Relaxed structures: R-3m LiRhO2(0001) on P63/mmc BN(0001)

6 cells of LiRhO2(0001) on 8 of BN(0001), with [10-10] along [11-20]; the film is strained by −4.8% and −4.8% in the plane and +4.3% along its normal. The learned potential PET-MAD placed the film on the substrate, for up to three pairs of terminations. DFT then relaxed up to 6 Å on each side of the interface, with the rest of the substrate held and the rest of the film rigid, and the same atoms of each slab alone.

The interface (48 B, 24 Li, 48 N, 48 O and 24 Rh atoms), relaxed in r2SCAN+rVV10:
192
Lattice="5.0046 0 0 0 8.6682 0 0 0 51.2" pbc="T T F"
N 1.268 0.723 6.845
N 3.77 0.723 6.845
B 0.017 1.445 6.845
B 2.519 1.445 6.845
N 0.017 2.89 6.845
N 2.519 2.89 6.845
B 1.268 3.612 6.845
B 3.77 3.612 6.845
N 1.268 5.057 6.845
N 3.77 5.057 6.845
B 0.017 5.779 6.845
B 2.519 5.779 6.845
N 0.017 7.224 6.845
N 2.519 7.224 6.845
B 1.268 7.946 6.845
B 3.77 7.946 6.845
B 1.242 0.713 10.168
B 3.744 0.713 10.168
N 2.493 1.436 10.168
N 4.995 1.436 10.168
B 2.493 2.88 10.168
B 4.995 2.88 10.168
N 1.241 3.603 10.168
N 3.744 3.603 10.168
B 1.242 5.047 10.168
B 3.744 5.047 10.168
N 2.493 5.77 10.168
N 4.995 5.77 10.168
B 2.493 7.214 10.168
B 4.995 7.214 10.168
N 1.241 7.937 10.168
N 3.744 7.937 10.168
N 1.251 0.722 13.537
N 3.753 0.722 13.537
B 0 1.445 13.537
B 2.502 1.445 13.537
N 0 2.889 13.537
N 2.502 2.889 13.537
B 1.251 3.612 13.537
B 3.753 3.612 13.537
N 1.251 5.056 13.537
N 3.753 5.056 13.537
B 0 5.779 13.537
B 2.502 5.779 13.537
N 0 7.223 13.537
N 2.502 7.223 13.537
B 1.251 7.946 13.537
B 3.753 7.946 13.537
B 1.251 0.722 16.772
B 3.753 0.722 16.772
N 0 1.445 16.772
N 2.502 1.445 16.772
B 0 2.889 16.772
B 2.502 2.889 16.772
N 1.251 3.612 16.772
N 3.753 3.612 16.772
B 1.251 5.056 16.772
B 3.753 5.056 16.772
N 0 5.779 16.772
N 2.502 5.779 16.772
B 0 7.223 16.772
B 2.502 7.223 16.772
N 1.251 7.946 16.772
N 3.753 7.946 16.772
N 1.243 0.722 20.037
N 3.744 0.721 20.039
B 2.494 1.444 20.041
B 4.996 1.444 20.042
N 4.996 2.888 20.047
B 1.242 3.611 20.05
B 3.745 3.611 20.049
N 1.243 5.056 20.048
B 2.494 5.778 20.045
B 4.996 5.777 20.046
N 2.494 7.223 20.04
N 4.996 7.222 20.037
B 1.242 7.945 20.038
B 3.746 7.944 20.038
N 2.494 2.889 20.05
N 3.744 5.055 20.05
B 3.745 0.711 23.316
N 4.988 1.434 23.334
B 2.48 7.218 23.334
N 1.232 7.934 23.318
N 3.735 7.934 23.317
B 1.228 0.707 23.355
N 2.487 1.427 23.381
B 2.478 2.875 23.386
B 4.99 2.874 23.418
N 1.234 3.599 23.395
B 1.229 5.044 23.432
B 3.743 5.047 23.429
N 2.487 5.772 23.441
N 4.988 5.767 23.388
B 4.99 7.21 23.36
N 3.731 3.598 23.457
Li 2.962 0.726 25.775
Li 3.022 3.609 25.779
Li 2.973 6.479 25.775
O 3.823 2.156 26.598
O 3.825 5.053 26.597
O 3.811 7.939 26.599
O 1.347 0.715 26.66
O 1.364 3.606 26.656
O 1.35 6.494 26.663
Rh 4.679 0.714 27.784
Rh 2.168 2.16 27.812
Rh 4.688 3.604 27.78
Rh 2.169 5.05 27.813
Rh 4.681 6.496 27.785
Rh 2.163 7.939 27.816
O 3.022 0.715 28.991
O 0.487 2.16 28.958
O 3.03 3.603 28.985
O 0.488 5.049 28.958
O 3.023 6.495 28.991
O 0.482 7.939 28.964
Li 1.351 0.714 30.245
Li 3.835 2.158 30.233
Li 1.351 3.604 30.246
Li 3.836 5.05 30.234
Li 1.351 6.495 30.246
Li 3.835 7.939 30.234
O 4.677 0.715 31.508
O 2.175 2.16 31.508
O 4.677 3.604 31.508
O 2.175 5.049 31.508
O 4.677 6.494 31.508
O 2.175 7.939 31.508
Rh 3.009 0.715 32.67
Rh 0.507 2.159 32.67
Rh 3.009 3.604 32.67
Rh 0.507 5.049 32.67
Rh 3.009 6.494 32.67
Rh 0.507 7.938 32.67
O 1.34 0.715 33.834
O 3.842 2.16 33.834
O 1.34 3.605 33.834
O 3.842 5.05 33.834
O 1.34 6.494 33.834
O 3.842 7.939 33.834
Li 4.677 0.715 35.102
Li 2.175 2.16 35.102
Li 4.677 3.604 35.102
Li 2.175 5.049 35.102
Li 4.677 6.494 35.102
Li 2.175 7.939 35.102
O 3.009 0.715 36.368
O 0.507 2.16 36.368
O 3.009 3.604 36.368
O 0.507 5.049 36.368
O 3.009 6.494 36.368
O 0.507 7.939 36.368
Rh 1.341 0.715 37.53
Rh 3.843 2.159 37.53
Rh 1.341 3.604 37.53
Rh 3.843 5.049 37.53
Rh 1.341 6.494 37.53
Rh 3.843 7.938 37.53
O 4.676 0.715 38.694
O 2.174 2.16 38.694
O 4.676 3.605 38.694
O 2.174 5.05 38.694
O 4.676 6.494 38.694
O 2.174 7.939 38.694
Li 0.503 2.162 39.947
Li 0.503 5.052 39.947
Li 0.503 7.941 39.947
Li 3.019 0.713 39.952
Li 3.019 3.603 39.952
Li 3.019 6.492 39.952
O 1.364 0.715 41.216
O 3.821 2.16 41.183
O 1.364 3.604 41.216
O 3.821 5.05 41.183
O 1.364 6.494 41.216
O 3.821 7.939 41.183
Rh 4.683 0.715 42.341
Rh 4.683 3.605 42.341
Rh 4.683 6.494 42.341
Rh 2.17 2.16 42.388
Rh 2.17 5.049 42.388
Rh 2.17 7.939 42.388
O 0.493 2.16 43.495
O 0.493 5.049 43.495
O 0.493 7.939 43.495
O 3.031 0.714 43.557
O 3.031 3.604 43.557
O 3.031 6.493 43.557
Li 3.891 2.16 44.378
Li 3.891 5.05 44.378
Li 3.891 7.939 44.378

The strained slab of R-3m LiRhO2(0001) alone (24 Li, 48 O and 24 Rh atoms), relaxed in r2SCAN+rVV10:
96
Lattice="5.0046 0 0 0 8.6682 0 0 0 32" pbc="T T F"
Li 2.983 0.712 6.682
Li 2.983 3.602 6.682
Li 2.983 6.491 6.682
O 3.815 2.157 7.509
O 3.815 5.046 7.509
O 3.815 7.936 7.509
O 1.356 0.712 7.579
O 1.356 3.602 7.579
O 1.356 6.491 7.579
Rh 4.682 0.712 8.695
Rh 2.167 2.157 8.729
Rh 4.682 3.601 8.695
Rh 2.167 5.046 8.729
Rh 4.682 6.491 8.695
Rh 2.167 7.936 8.729
O 3.026 0.712 9.903
O 0.484 2.157 9.87
O 3.026 3.602 9.903
O 0.484 5.046 9.87
O 3.026 6.491 9.903
O 0.484 7.936 9.87
Li 3.834 2.157 11.141
Li 3.836 5.047 11.142
Li 3.836 7.936 11.142
Li 1.351 0.713 11.153
Li 1.351 3.602 11.153
Li 1.352 6.492 11.154
O 4.679 0.712 12.409
O 2.177 2.157 12.409
O 4.679 3.601 12.409
O 2.177 5.046 12.409
O 4.679 6.491 12.409
O 2.177 7.936 12.409
Rh 3.011 0.712 13.571
Rh 0.509 2.156 13.571
Rh 3.011 3.601 13.571
Rh 0.509 5.046 13.571
Rh 3.011 6.49 13.571
Rh 0.509 7.935 13.571
O 1.342 0.712 14.735
O 3.844 2.157 14.735
O 1.342 3.602 14.735
O 3.844 5.046 14.735
O 1.342 6.491 14.735
O 3.844 7.936 14.735
Li 4.679 0.712 16.002
Li 2.177 2.157 16.002
Li 4.679 3.601 16.002
Li 2.177 5.046 16.002
Li 4.679 6.491 16.002
Li 2.177 7.935 16.002
O 3.011 0.712 17.268
O 0.509 2.157 17.268
O 3.011 3.601 17.268
O 0.509 5.046 17.268
O 3.011 6.491 17.268
O 0.509 7.936 17.268
Rh 1.343 0.712 18.431
Rh 3.845 2.156 18.431
Rh 1.343 3.601 18.431
Rh 3.845 5.046 18.431
Rh 1.343 6.49 18.431
Rh 3.845 7.935 18.431
O 4.678 0.712 19.594
O 2.176 2.157 19.594
O 4.678 3.602 19.594
O 2.176 5.046 19.594
O 4.678 6.491 19.594
O 2.176 7.936 19.594
Li 0.506 2.159 20.847
Li 0.506 5.049 20.847
Li 0.506 7.938 20.847
Li 3.021 0.71 20.852
Li 3.021 3.599 20.852
Li 3.021 6.489 20.852
O 1.366 0.712 22.116
O 3.823 2.157 22.084
O 1.366 3.601 22.116
O 3.823 5.047 22.084
O 1.366 6.49 22.116
O 3.823 7.936 22.084
Rh 4.685 0.712 23.241
Rh 4.685 3.602 23.241
Rh 4.685 6.491 23.241
Rh 2.172 2.157 23.289
Rh 2.172 5.046 23.289
Rh 2.172 7.936 23.289
O 0.495 2.157 24.395
O 0.495 5.046 24.395
O 0.495 7.936 24.395
O 3.033 0.711 24.458
O 3.033 3.601 24.458
O 3.033 6.49 24.458
Li 3.893 2.157 25.278
Li 3.893 5.047 25.278
Li 3.893 7.936 25.278
